Relaxed point defects in Al3In2Cu5O10 (C2/m)

Each is one defect in a periodic cell, named by the atoms that it adds and removes. Nearby atoms may have rearranged, and its site needn't be the most stable one. Unless it was free, the lattice is the bulk crystal's, which may come from another functional.

Cu in place of one Al atom (Al11Cu21In8O40, charge -2), loosely relaxed in r2SCAN:
80
Lattice="-4.3988 -7.5484 5.6953 4.3988 -7.5484 -5.6953 10.5447 0 -0.012" pbc="T T T"
O 6.016 -7.597 -4.677
O 11.259 -7.529 -4.685
O 3.611 -6.329 -4.618
Cu 6.142 -10.717 -2.857
Cu 11.527 -10.667 -2.873
Cu 8.772 -9.043 -2.867
Cu 6.162 -7.569 -2.862
Cu 11.427 -7.551 -2.853
Cu 8.785 -6.02 -2.875
Cu 11.399 -4.371 -2.861
Cu 3.539 -9.07 -2.845
Cu 3.485 -6.175 -2.819
Cu 6.29 -4.322 -2.827
O 8.66 -11.81 -1.074
O 1.176 -10.609 -1.066
O 6.01 -13.583 -0.995
O 3.661 -11.888 -1.007
O 6.198 -10.703 -1.007
O 3.397 -8.997 -0.993
O 8.607 -9.012 -1.026
O 1.035 -7.57 -1.006
O 6.314 -7.509 -1.041
O 3.342 -6.031 -0.984
O 8.633 -6.029 -1.025
O 0.974 -4.382 -0.998
O 6.253 -4.336 -0.987
O 3.617 -3.206 -1
O 8.876 -3.213 -0.998
O 11.254 -1.6 -1.013
O 5.994 -1.507 -0.996
Al 5.276 -15.068 -0.008
In 2.569 -13.488 -0.018
In 7.981 -13.487 -0.003
Cu 0.014 -12.141 0.01
Al 5.275 -12.088 -0.007
Al 2.689 -10.523 0.003
Al 7.857 -10.52 -0.015
In 0.002 -9.236 0.001
In 5.274 -9.073 -0.009
Al 2.626 -7.543 0.009
Al 7.918 -7.541 -0.029
In 5.273 -5.967 -0.008
In 10.546 -6.021 -0.017
Al 2.633 -4.547 -0.002
Al 7.916 -4.547 -0.011
Al 0.002 -3.045 -0.002
Al 5.273 -2.993 -0.005
In 2.641 -1.563 -0.037
In 7.909 -1.559 0.028
Al 0.003 -0.07 -0.005
O 4.538 -13.587 0.976
O 6.889 -11.892 0.993
O 4.353 -10.704 0.991
O 1.941 -9.016 1.012
O 7.147 -8.995 0.976
O 9.51 -7.57 0.988
O 4.229 -7.511 1.021
O 1.915 -6.033 1.005
O 7.206 -6.034 0.962
O 9.575 -4.383 0.983
O 4.296 -4.342 0.978
O 1.67 -3.218 0.985
O 6.931 -3.207 0.99
O -0.705 -1.597 1
O 4.559 -1.508 0.983
O 1.905 -11.818 1.067
O 9.359 -10.594 1.064
Cu 4.408 -10.717 2.843
Cu 7.02 -9.07 2.832
Cu -0.885 -7.558 2.837
Cu 4.383 -7.571 2.844
Cu 7.078 -6.193 2.795
Cu -0.853 -4.372 2.846
Cu 4.266 -4.315 2.819
Cu -0.996 -10.643 2.869
Cu 1.781 -9.043 2.853
Cu 1.763 -6.021 2.856
O 6.953 -6.349 4.589
O 4.534 -7.595 4.66
O -0.707 -7.532 4.67

Cu in place of one Al atom (Al11Cu21In8O40, charge -1, atomic moments summing to 1 μB), loosely relaxed in r2SCAN:
80
Lattice="-4.3988 -7.5484 5.6953 4.3988 -7.5484 -5.6953 10.5447 0 -0.012" pbc="T T T"
O 6.015 -7.586 -4.677
O 11.275 -7.537 -4.682
Cu 11.471 -10.714 -2.856
Cu 3.52 -9.064 -2.854
Cu 8.779 -9.047 -2.857
Cu 6.158 -7.555 -2.863
Cu 11.428 -7.56 -2.851
Cu 3.526 -6.092 -2.853
Cu 8.787 -6.025 -2.875
Cu 11.408 -4.371 -2.855
Cu 6.158 -10.732 -2.849
Cu 6.207 -4.352 -2.849
O 6.014 -13.587 -1.001
O 3.641 -11.89 -1.012
O 8.793 -11.83 -1.007
O 1.067 -10.673 -1.02
O 6.231 -10.731 -1.002
O 3.361 -9.036 -1.005
O 8.604 -9.019 -1.018
O 1.03 -7.571 -1.007
O 6.3 -7.521 -1.043
O 3.343 -6.04 -1.003
O 8.627 -6.028 -1.03
O 0.981 -4.371 -0.994
O 6.246 -4.336 -1.002
O 3.623 -3.214 -0.974
O 8.88 -3.209 -1.008
O 11.262 -1.588 -1.01
O 6.001 -1.512 -0.996
Al 5.286 -15.086 -0.007
In 2.617 -13.534 -0.046
In 7.956 -13.499 0.003
Cu 0.05 -12.087 0.002
Al 5.276 -12.096 -0.007
Al 2.663 -10.543 0.001
Al 7.874 -10.514 0.014
In -0.02 -9.164 0.033
In 5.261 -9.096 -0.025
Al 2.625 -7.551 0.001
Al 7.902 -7.536 -0.03
In 5.264 -5.968 -0.011
In 10.541 -6 -0.023
Al 2.636 -4.554 0.007
Al 7.909 -4.544 -0.021
Al 0.004 -3.03 0.001
Al 5.279 -3 0.006
In 2.644 -1.571 -0.012
In 7.915 -1.565 0.004
Al 0.022 -0.044 -0.027
O 7.195 -6.03 0.95
O -0.714 -13.712 1.012
O 4.548 -13.593 0.976
O 1.797 -11.88 1.019
O 6.898 -11.893 0.997
O 4.316 -10.731 0.986
O 1.929 -9.047 1.006
O 7.131 -8.997 0.979
O 4.223 -7.534 1.009
O 9.491 -7.532 0.996
O 1.917 -6.045 0.998
O 4.299 -4.352 1.008
O 9.568 -4.364 0.979
O 1.666 -3.22 0.998
O 6.937 -3.206 0.994
O -0.706 -1.547 0.996
O 4.57 -1.51 0.995
O 9.375 -10.554 1.094
Cu 4.401 -10.718 2.836
Cu 7.007 -9.066 2.833
Cu -0.88 -7.559 2.838
Cu 4.385 -7.562 2.838
Cu 7.079 -6.174 2.778
Cu 1.766 -6.036 2.849
Cu -0.865 -4.37 2.839
Cu -0.976 -10.637 2.897
Cu 1.775 -9.059 2.852
Cu 4.35 -4.334 2.858
O 6.984 -6.33 4.573
O -0.689 -7.565 4.666
O 4.545 -7.57 4.663

Cu in place of one In atom (Al12Cu21In7O40, charge -2), loosely relaxed in r2SCAN:
80
Lattice="-4.3988 -7.5484 5.6953 4.3988 -7.5484 -5.6953 10.5447 0 -0.012" pbc="T T T"
O 11.264 -7.551 -4.682
O 6.001 -7.547 -4.69
Cu 3.514 -9.07 -2.854
Cu 6.167 -7.549 -2.856
Cu 8.777 -6.035 -2.861
Cu 11.423 -4.379 -2.851
Cu 6.161 -10.732 -2.849
Cu 11.448 -10.738 -2.848
Cu 8.764 -9.058 -2.847
Cu 11.44 -7.565 -2.843
Cu 3.515 -6.026 -2.844
Cu 6.15 -4.361 -2.849
O 5.999 -13.596 -0.997
O 11.249 -13.596 -1.011
O 3.63 -11.892 -1.007
O 8.882 -11.898 -1.016
O 1.012 -10.783 -1.014
O 6.249 -10.762 -1.003
O 3.373 -9.057 -1.013
O 8.544 -9.048 -1.034
O 1.073 -7.551 -1.027
O 6.299 -7.54 -1.024
O 3.36 -6.029 -0.995
O 8.613 -6.033 -1.017
O 0.965 -4.37 -0.986
O 6.247 -4.338 -1
O 3.61 -3.197 -1.006
O 8.882 -3.2 -1.006
O 5.985 -1.506 -1.006
O 11.256 -1.517 -1.007
Al -0.001 -15.085 0.001
Al 5.272 -15.094 -0.005
In 2.625 -13.505 -0.035
In 7.919 -13.505 0.023
Al 5.274 -12.088 -0.005
Al 0.001 -11.998 -0.002
Al 2.571 -10.506 -0.003
Al 7.978 -10.501 -0.011
In 5.272 -9.124 -0.008
Cu 10.547 -9.127 -0.025
Al 2.6 -7.591 0.01
Al 7.94 -7.589 -0.02
In 0 -6.083 0.005
In 5.271 -5.988 -0.005
Al 2.626 -4.561 -0.008
Al 7.916 -4.562 -0.006
Al 5.271 -3 -0.008
Al 10.544 -3.032 -0.013
In 2.638 -1.569 -0.005
In 7.905 -1.569 -0.007
O -0.708 -13.597 1.004
O 4.547 -13.597 0.986
O 1.661 -11.902 1.004
O 6.918 -11.893 0.996
O 4.298 -10.763 0.99
O 9.542 -10.775 0.994
O 1.997 -9.055 1.019
O 7.168 -9.059 0.999
O 9.466 -7.552 1.018
O 4.242 -7.543 1.012
O 1.933 -6.036 1.006
O 7.181 -6.031 0.984
O 9.578 -4.369 0.972
O 4.293 -4.339 0.987
O 1.661 -3.203 0.993
O 6.934 -3.201 0.989
O -0.713 -1.518 0.994
O 4.559 -1.51 0.993
Cu -0.888 -10.716 2.829
Cu 4.383 -10.73 2.836
Cu 1.782 -9.063 2.832
Cu 7.032 -9.065 2.841
Cu 4.376 -7.552 2.844
Cu -0.914 -7.545 2.835
Cu 7.033 -6.025 2.836
Cu -0.887 -4.378 2.839
Cu 4.391 -4.359 2.836
Cu 1.766 -6.038 2.85
O -0.721 -7.548 4.674
O 4.542 -7.545 4.679

Cu in place of one In atom (Al12Cu21In7O40, charge -1, atomic moments summing to 1 μB), loosely relaxed in r2SCAN:
80
Lattice="-4.3988 -7.5484 5.6953 4.3988 -7.5484 -5.6953 10.5447 0 -0.012" pbc="T T T"
O 6.002 -7.543 -4.704
O 11.263 -7.549 -4.657
Cu 6.155 -10.733 -2.861
Cu 8.757 -9.062 -2.87
Cu 6.158 -7.543 -2.868
Cu 8.781 -6.038 -2.862
Cu 6.154 -4.364 -2.852
Cu 11.426 -4.361 -2.856
Cu 11.41 -10.669 -2.822
Cu 3.523 -9.064 -2.845
Cu 11.393 -7.644 -2.809
Cu 3.519 -6.027 -2.842
O 8.535 -9.054 -1.06
O 5.999 -13.592 -0.993
O 11.25 -13.561 -1.018
O 3.604 -11.876 -1.006
O 8.885 -11.89 -1.004
O 6.239 -10.761 -1.012
O 0.953 -10.663 -0.964
O 3.367 -9.053 -1.002
O 1.006 -7.665 -0.968
O 6.293 -7.537 -1.036
O 3.33 -6.057 -0.998
O 8.624 -6.043 -1.013
O 0.962 -4.379 -0.994
O 6.252 -4.345 -0.997
O 3.613 -3.21 -1.026
O 8.881 -3.203 -0.994
O 5.997 -1.508 -0.991
O 11.25 -1.511 -1.016
Al 0 -15.077 -0.001
In 2.633 -13.51 -0.036
In 7.914 -13.509 0.026
Al 5.273 -12.084 -0.007
Al 0.002 -12.004 -0.003
Al 2.593 -10.504 0.024
Al 7.952 -10.5 -0.04
Cu 0 -9.131 0.001
In 5.272 -9.123 -0.007
Al 2.606 -7.6 0.034
Al 7.935 -7.596 -0.044
In -0.001 -6.065 0.002
In 5.27 -5.988 -0.006
Al 2.626 -4.566 -0.013
Al 7.915 -4.565 0
Al 5.271 -3.006 -0.007
Al 10.544 -3.027 -0.013
In 2.634 -1.573 -0.031
In 7.91 -1.572 0.017
Al 5.272 0.001 -0.006
O 9.601 -10.653 0.946
O -0.704 -13.56 1.007
O 4.548 -13.595 0.983
O 1.66 -11.895 0.992
O 6.943 -11.875 0.993
O 4.308 -10.763 0.998
O 2.009 -9.061 1.047
O 7.176 -9.055 0.988
O 9.528 -7.655 0.96
O 4.248 -7.54 1.023
O 7.209 -6.057 0.987
O 1.918 -6.048 1.002
O 9.579 -4.379 0.981
O 4.288 -4.347 0.984
O 1.663 -3.206 0.98
O 6.93 -3.211 1.011
O -0.706 -1.513 1.003
O 4.547 -1.511 0.978
Cu -0.856 -10.663 2.806
Cu 4.392 -10.733 2.847
Cu 7.021 -9.064 2.831
Cu -0.856 -7.635 2.8
Cu 7.025 -6.028 2.831
Cu -0.886 -4.361 2.843
Cu 4.385 -4.365 2.84
Cu 1.788 -9.066 2.857
Cu 4.385 -7.542 2.855
Cu 1.764 -6.039 2.851
O -0.718 -7.547 4.646
O 4.542 -7.54 4.692

Al in place of one O atom (Al13Cu20In8O39, charge +1), loosely relaxed in r2SCAN:
80
Lattice="-4.3988 -7.5484 5.6953 4.3988 -7.5484 -5.6953 10.5447 0 -0.012" pbc="T T T"
O 5.967 -7.593 -4.684
O 11.261 -7.638 -4.703
Cu 6.152 -10.782 -2.898
Cu 11.39 -10.601 -2.881
Cu 3.286 -9.084 -2.913
Cu 11.348 -7.738 -2.86
Cu 6.139 -7.524 -2.875
Cu 8.801 -6.078 -2.856
Cu 3.617 -5.979 -2.881
Cu 11.387 -4.374 -2.869
Cu 6.135 -4.296 -2.866
Cu 8.834 -9.066 -2.782
O 6.248 -10.827 -1.058
O 6.296 -7.504 -1.057
O 3.392 -5.982 -1.058
O 6.039 -13.684 -1.04
O 11.298 -13.569 -1.021
O 3.688 -11.921 -0.974
O 8.846 -11.935 -1.014
O 0.928 -10.723 -1.009
O 3.173 -9.063 -1.01
O 0.976 -7.593 -1.006
O 8.583 -6.064 -1.02
O 0.966 -4.369 -1.016
O 6.229 -4.337 -1.012
O 8.916 -3.31 -0.997
O 3.591 -3.209 -0.994
O 5.843 -1.535 -1.004
O 11.227 -1.518 -1.037
O 8.683 -9.066 -0.931
In 5.26 -9.143 -0.31
In 7.874 -1.575 -0.315
Al 2.588 -10.669 -0.19
Al 2.607 -7.396 -0.236
Al 5.358 -12.233 -0.137
Al 10.511 -12.086 -0.059
Al 7.926 -10.544 -0.017
Al 7.901 -7.581 -0.016
In 5.277 -5.957 0.01
In 10.493 -5.993 -0.037
Al 2.606 -4.515 -0.021
Al 7.89 -4.545 0.015
Al 5.254 -2.992 0.021
Al 10.51 -3.014 0.002
In 2.613 -1.578 -0.045
Al 5.262 -0.055 0.01
Al 10.529 -0.02 -0.01
In 2.621 -13.556 0.079
In 7.919 -13.56 0.124
In 0.133 -9.112 0.451
O 7.071 -9.074 0.935
O 4.11 -7.663 0.926
O 1.923 -6.048 0.926
O 9.747 -1.523 0.941
O -0.658 -13.581 0.996
O 4.583 -13.567 0.989
O 1.667 -11.865 0.962
O 6.856 -11.897 0.979
O 9.482 -10.848 1.002
O 4.078 -10.428 1.029
O 7.157 -6.034 0.992
O 4.264 -4.355 0.999
O 9.561 -4.378 1.019
O 1.627 -3.204 0.972
O 6.93 -3.162 0.96
O 9.401 -7.472 1.056
O 4.492 -1.513 1.051
Al 3.584 -8.978 2.133
Cu 1.326 -9.066 2.729
Cu 4.538 -11.09 2.832
Cu 6.867 -9.071 2.791
Cu 1.828 -6.153 2.794
Cu 7.047 -6.011 2.834
Cu 4.355 -4.385 2.843
Cu -0.883 -10.762 2.854
Cu -0.907 -7.468 2.881
Cu 4.661 -6.891 2.856
Cu -0.847 -4.425 2.858
O -0.744 -7.518 4.706
O 4.576 -7.45 4.688

Al in place of one O atom (Al13Cu20In8O39, charge +3), loosely relaxed in r2SCAN:
80
Lattice="-4.3988 -7.5484 5.6953 4.3988 -7.5484 -5.6953 10.5447 0 -0.012" pbc="T T T"
Al 9.711 -7.551 -5.697
O 11.362 -7.551 -4.684
Al 4.516 -7.548 -4.065
Cu 6.628 -7.571 -3.021
Cu 6.16 -10.771 -2.838
Cu 11.461 -10.7 -2.842
Cu 3.36 -9.32 -2.8
Cu 8.846 -9.037 -2.832
Cu 11.47 -7.547 -2.849
Cu 8.845 -6.06 -2.829
Cu 3.35 -5.784 -2.794
Cu 11.462 -4.408 -2.845
Cu 6.154 -4.312 -2.832
O 6.366 -7.549 -1.105
O 5.998 -13.609 -0.997
O 11.34 -13.575 -1.044
O 8.945 -11.934 -0.995
O 6.278 -10.788 -1.01
O 0.987 -10.748 -0.982
O 3.336 -9.105 -0.995
O 8.668 -9.065 -1.004
O 1.042 -7.548 -1.009
O 3.334 -5.993 -0.99
O 8.664 -6.034 -1.001
O 0.988 -4.352 -0.983
O 6.275 -4.309 -1.003
O 8.94 -3.165 -0.998
O 5.999 -1.491 -0.998
O 11.34 -1.53 -1.049
O 3.588 -11.976 -0.944
O 3.589 -3.125 -0.944
In 5.3 -9.122 -0.077
In 5.298 -5.98 -0.077
In 7.92 -13.524 -0.018
Al 0.028 -12.054 0.008
Al 5.283 -12.109 0.004
Al 2.657 -10.578 0.023
Al 7.934 -10.564 -0.016
Al 2.633 -7.55 -0.024
Al 7.933 -7.55 -0.013
Al 2.656 -4.525 0.026
Al 7.933 -4.538 -0.013
Al 0.025 -3.049 0.005
Al 5.281 -2.994 0.007
In 7.919 -1.577 -0.016
In 0.022 -9.109 0.055
In 0.019 -5.989 0.057
In 2.657 -13.58 0.237
In 2.661 -1.522 0.229
O 4.25 -7.554 0.902
O 4.648 -13.607 1.042
O 1.639 -11.903 1.025
O 6.974 -11.906 1.005
O 4.327 -10.753 0.995
O 9.576 -10.76 1.023
O 1.944 -9.061 1.018
O 7.21 -9.075 0.953
O 1.941 -6.043 1.022
O 7.206 -6.03 0.955
O 4.326 -4.352 1
O 9.575 -4.341 1.024
O 1.639 -3.196 1.021
O 6.972 -3.196 1.008
O 4.647 -1.496 1.041
O -0.668 -13.581 1.074
O 9.501 -7.552 1.064
O -0.662 -1.517 1.065
Cu 4.107 -7.55 2.704
Cu 4.432 -10.714 2.839
Cu 7.253 -9.277 2.776
Cu 7.238 -5.819 2.78
Cu 4.442 -4.398 2.842
Cu -0.9 -10.651 2.897
Cu 1.765 -9.047 2.854
Cu -0.933 -7.549 2.923
Cu 1.761 -6.058 2.857
Cu -0.903 -4.45 2.897
Al 6.179 -7.551 4.15
O 4.465 -7.551 4.517
O -0.775 -7.548 4.766

Al in place of one O atom (Al13Cu20In8O39, charge -1), loosely relaxed in r2SCAN:
80
Lattice="-4.3988 -7.5484 5.6953 4.3988 -7.5484 -5.6953 10.5447 0 -0.012" pbc="T T T"
Al 9.63 -7.513 -5.625
O 11.29 -7.479 -4.664
O 5.903 -7.672 -4.638
Cu 6.174 -4.488 -3.04
Cu 3.644 -9.075 -2.869
Cu 8.197 -9.064 -2.906
Cu 11.643 -6.838 -2.933
Cu 11.455 -4.329 -2.851
Cu 11.701 -11.267 -2.787
Cu 6.122 -10.695 -2.843
Cu 6.067 -7.607 -2.807
Cu 3.577 -5.969 -2.842
Cu 8.898 -6.021 -2.781
In 10.638 -9.094 -2.1
O 3.456 -9.002 -1.054
O 1.143 -7.345 -1.109
O 11.242 -13.664 -0.963
O 5.965 -13.568 -1.008
O 8.856 -11.907 -1.033
O 6.252 -10.741 -0.989
O 8.519 -9.053 -1.03
O 6.327 -7.536 -0.983
O 3.426 -6.007 -0.984
O 0.973 -4.363 -0.985
O 6.266 -4.401 -0.997
O 8.871 -3.239 -0.969
O 11.213 -1.549 -1.02
O 3.666 -11.892 -0.947
O 8.676 -6.102 -0.939
O 3.588 -3.222 -0.914
O 1.161 -11.053 -0.803
O 6.005 -1.496 -0.784
In 7.879 -13.538 -0.072
Al 10.45 -12.139 -0.109
Al 2.729 -10.442 -0.119
Al 2.645 -7.518 -0.051
In 2.614 -1.527 -0.1
Al 5.277 -12.084 0.011
Al 7.956 -10.517 -0.019
In 5.327 -9.105 0.04
Al 7.978 -7.62 0.015
Al 7.92 -4.596 -0.004
Al 2.637 -4.532 0.025
Al 0.001 -3.054 0.008
Al 10.529 -0.035 -0.015
In 0.032 -6.055 0.078
In 5.321 -5.98 0.059
Al 5.26 -3.022 0.076
In 7.885 -1.611 0.142
In 2.523 -13.326 0.545
O 1.834 -9.004 0.738
O 9.632 -10.675 0.864
O -0.749 -13.562 0.993
O 6.981 -11.856 0.991
O 4.272 -10.687 1.017
O 7.234 -9.069 1.035
O 4.222 -7.561 1.033
O 1.966 -6.023 1.022
O 4.311 -4.37 1.033
O 9.6 -4.419 1.027
O 6.972 -3.339 1.048
O 1.643 -3.197 1.007
O -0.723 -1.562 0.998
O 4.45 -1.495 1.027
O 4.687 -13.542 1.077
O 9.663 -7.772 1.064
O 7.281 -6.153 1.05
Al 0.159 -9.272 1.285
Cu 4.362 -4.38 2.845
Cu -0.529 -10.932 2.903
Cu 4.282 -10.703 2.877
Cu 6.978 -9.07 2.852
Cu 4.39 -7.615 2.862
Cu 7.133 -6.209 2.906
Cu 1.747 -5.985 2.854
Cu -0.806 -4.488 2.902
Cu -0.874 -7.426 2.97
Cu 1.525 -9.651 3.104
O 4.523 -7.607 4.693
O -0.801 -7.361 4.824

Al in place of one O atom (Al13Cu20In8O39, charge -3), loosely relaxed in r2SCAN:
80
Lattice="-4.3988 -7.5484 5.6953 4.3988 -7.5484 -5.6953 10.5447 0 -0.012" pbc="T T T"
O 11.203 -7.356 -4.676
Al 4.558 -8.697 -3.301
Cu 6.372 -7.241 -3.114
Cu 11.268 -10.887 -2.867
Cu 6.06 -10.773 -2.92
Cu 3.973 -6.346 -2.914
Cu 8.86 -6.005 -2.851
Cu 6.121 -4.587 -2.894
Cu 11.388 -4.443 -2.945
Cu 8.968 -9.067 -2.831
Cu 11.274 -7.314 -2.808
Cu 2.373 -9.132 -2.612
O 5.973 -13.569 -1.064
O 11.365 -13.611 -1.083
O 8.897 -11.88 -1.075
O 6.445 -7.518 -1.062
O 0.963 -4.403 -1.113
O 6.283 -4.355 -1.066
O 6.27 -10.806 -1.046
O 0.911 -10.734 -1.009
O 8.697 -9.057 -1.005
O 0.993 -7.526 -0.953
O 3.333 -6.036 -1.037
O 8.706 -6.02 -0.998
O 3.626 -3.117 -0.987
O 8.899 -3.113 -0.982
O 3.554 -11.941 -0.937
O 3.233 -9.095 -0.876
O 6.128 -1.496 -0.932
In 5.282 -9.101 -0.248
Al 10.64 -2.982 -0.233
In 7.914 -13.536 -0.111
In 5.303 -5.991 -0.113
Al 2.687 -4.524 -0.119
Al 7.934 -4.518 -0.056
Al 5.299 -2.992 -0.078
Al 5.255 -12.091 -0.025
Al 10.544 -12.103 -0.05
Al 7.913 -10.566 -0.046
Al 2.636 -7.532 0.021
Al 7.942 -7.545 -0.021
Al 2.642 -10.58 0.062
In 0.009 -9.128 0.1
In 0.017 -5.935 0.127
In 2.59 -13.65 0.364
In 7.967 -1.576 0.587
In 2.619 -1.427 0.569
O -0.319 -1.414 0.715
O 9.846 -13.641 0.781
O 6.954 -11.903 0.925
O 7.186 -9.085 0.882
O 4.281 -7.567 0.934
O 7.231 -6.052 0.949
O 4.301 -4.383 0.931
O 1.636 -3.362 0.875
O 4.659 -13.532 0.995
O 1.582 -11.797 0.963
O 9.527 -10.784 0.993
O 4.333 -10.704 0.991
O 1.964 -6.051 0.989
O 9.566 -4.291 0.992
O 6.844 -3.383 0.964
O 4.751 -1.545 1.026
O 1.888 -9.03 1.092
O 9.494 -7.55 1.077
Cu 7.205 -9.089 2.704
Cu 4.282 -7.708 2.761
Cu 1.789 -6.006 2.816
Cu 7.195 -6.016 2.784
Cu 4.379 -4.361 2.771
Cu -0.919 -10.645 2.867
Cu 4.392 -10.602 2.852
Cu 1.863 -9.05 2.935
Cu -0.952 -4.265 2.887
Cu -0.944 -7.617 2.951
O 7.043 -9.01 4.496
O 4.432 -7.654 4.581
O -0.718 -7.571 4.771
Al 6.09 -7.549 5.245
Al 0.905 -7.552 5.646

Al in place of one O atom (Al13Cu20In8O39, charge +2, atomic moments summing to 0.7 μB), loosely relaxed in r2SCAN:
80
Lattice="-4.3988 -7.5484 5.6953 4.3988 -7.5484 -5.6953 10.5447 0 -0.012" pbc="T T T"
O 11.38 -7.55 -4.698
Al 4.374 -7.544 -3.927
Cu 6.576 -7.56 -3.06
Cu 11.492 -7.548 -2.861
Cu 6.157 -10.775 -2.84
Cu 11.458 -10.706 -2.844
Cu 3.294 -9.403 -2.804
Cu 8.861 -9.033 -2.831
Cu 8.868 -6.064 -2.828
Cu 3.293 -5.694 -2.799
Cu 11.458 -4.402 -2.848
Cu 6.15 -4.316 -2.836
O 6.391 -7.552 -1.105
O 0.806 -13.563 -1.037
O 6.016 -13.605 -1.005
O 8.946 -11.914 -1.003
O 0.984 -10.752 -0.98
O 6.279 -10.793 -1.013
O 3.323 -9.131 -0.987
O 8.672 -9.066 -0.999
O 1.046 -7.55 -1.018
O 3.321 -5.969 -0.982
O 8.671 -6.033 -0.997
O 0.982 -4.35 -0.982
O 6.276 -4.305 -1.009
O 8.942 -3.182 -1.002
O 0.806 -1.54 -1.039
O 6.02 -1.495 -1.006
O 3.581 -12.002 -0.929
O 3.581 -3.097 -0.926
In 5.298 -9.124 -0.112
In 5.297 -5.979 -0.113
In 7.927 -13.515 -0.032
Al 0.029 -12.063 0.012
Al 5.281 -12.114 0.005
Al 2.658 -10.595 0.026
Al 7.936 -10.558 -0.013
In 0.024 -9.109 0.049
Al 2.633 -7.551 -0.034
Al 7.936 -7.55 -0.014
Al 2.658 -4.508 0.028
Al 7.935 -4.543 -0.012
Al 0.029 -3.037 0.008
Al 5.281 -2.988 0.005
In 7.928 -1.586 -0.025
In 0.024 -5.991 0.051
In 2.656 -13.63 0.299
In 2.656 -1.472 0.304
O 4.254 -7.554 0.88
O -0.695 -13.558 1.041
O 4.689 -13.601 1.04
O 1.64 -11.902 1.024
O 6.979 -11.899 0.999
O 9.577 -10.75 1.03
O 4.334 -10.75 0.991
O 1.938 -9.059 1.018
O 7.201 -9.073 0.953
O 1.937 -6.047 1.022
O 7.2 -6.032 0.953
O 4.334 -4.355 0.994
O 9.577 -4.349 1.028
O 1.639 -3.206 1.021
O 6.98 -3.205 1.005
O -0.686 -1.536 1.04
O 4.694 -1.504 1.038
O 9.503 -7.551 1.061
Cu 4.133 -7.556 2.685
Cu 4.441 -10.725 2.834
Cu 7.242 -9.261 2.778
Cu 7.23 -5.834 2.779
Cu 4.45 -4.38 2.836
Cu -0.909 -10.622 2.911
Cu 1.771 -9.043 2.85
Cu -0.902 -7.552 2.917
Cu 1.763 -6.064 2.852
Cu -0.909 -4.477 2.908
Al 6.192 -7.551 4.218
O 4.467 -7.552 4.498
O -0.732 -7.551 4.747
Al 0.926 -7.552 5.685

Al in place of one O atom (Al13Cu20In8O39, charge -2, atomic moments summing to 0.7 μB), loosely relaxed in r2SCAN:
80
Lattice="-4.3988 -7.5484 5.6953 4.3988 -7.5484 -5.6953 10.5447 0 -0.012" pbc="T T T"
O 11.201 -7.364 -4.67
Al 4.452 -8.724 -3.261
Cu 6.354 -7.342 -3.128
Cu 11.258 -10.93 -2.859
Cu 6.08 -10.739 -2.918
Cu 3.812 -6.277 -2.92
Cu 8.86 -6.007 -2.859
Cu 6.116 -4.527 -2.886
Cu 11.413 -4.428 -2.929
Cu 8.929 -9.06 -2.85
Cu 11.272 -7.299 -2.806
Cu 2.299 -9.16 -2.582
O 5.989 -13.564 -1.065
O 11.355 -13.616 -1.076
O 8.908 -11.896 -1.063
O 6.423 -7.5 -1.064
O 0.982 -4.39 -1.087
O 6.27 -4.369 -1.068
O 6.275 -10.796 -1.049
O 0.933 -10.748 -0.998
O 8.696 -9.06 -1.021
O 1.011 -7.53 -0.957
O 3.368 -6.046 -1.043
O 8.702 -6.013 -1.011
O 3.619 -3.11 -0.991
O 8.893 -3.108 -0.978
O 3.56 -11.946 -0.939
O 3.252 -9.092 -0.879
O 6.128 -1.502 -0.925
In 5.291 -9.1 -0.215
Al 10.625 -2.99 -0.209
In 7.918 -13.535 -0.089
In 5.313 -5.989 -0.052
Al 2.689 -4.521 -0.103
Al 7.935 -4.517 -0.06
Al 5.295 -2.99 -0.071
Al 5.262 -12.091 -0.029
Al 10.554 -12.11 -0.041
Al 7.921 -10.567 -0.049
Al 2.643 -7.538 0.027
Al 7.943 -7.542 -0.04
Al 2.654 -10.588 0.067
In 0.012 -9.131 0.086
In 0.019 -5.941 0.107
In 2.606 -13.668 0.327
In 2.618 -1.418 0.387
In 7.964 -1.58 0.586
O -0.316 -1.414 0.727
O 9.874 -13.656 0.824
O 6.961 -11.898 0.934
O 7.2 -9.079 0.879
O 4.295 -4.372 0.939
O 1.666 -3.291 0.89
O 4.652 -13.536 0.989
O 1.608 -11.847 0.977
O 9.545 -10.79 0.989
O 4.339 -10.709 0.994
O 4.275 -7.569 0.958
O 9.5 -7.549 1.046
O 1.971 -6.031 0.978
O 7.25 -6.049 0.954
O 9.588 -4.283 0.986
O 6.837 -3.386 0.967
O 4.698 -1.532 1.011
O 1.891 -9.048 1.089
Cu 7.209 -9.084 2.701
Cu 4.271 -7.707 2.786
Cu 1.801 -5.998 2.811
Cu 7.202 -6.026 2.79
Cu 4.372 -4.368 2.783
Cu -0.914 -10.657 2.861
Cu 4.396 -10.598 2.855
Cu 1.867 -9.057 2.937
Cu -0.916 -7.587 2.907
Cu -0.937 -4.268 2.884
O 7.043 -9.013 4.496
O 4.433 -7.646 4.608
O -0.689 -7.559 4.719
Al 6.092 -7.555 5.259
Al 0.916 -7.547 5.636
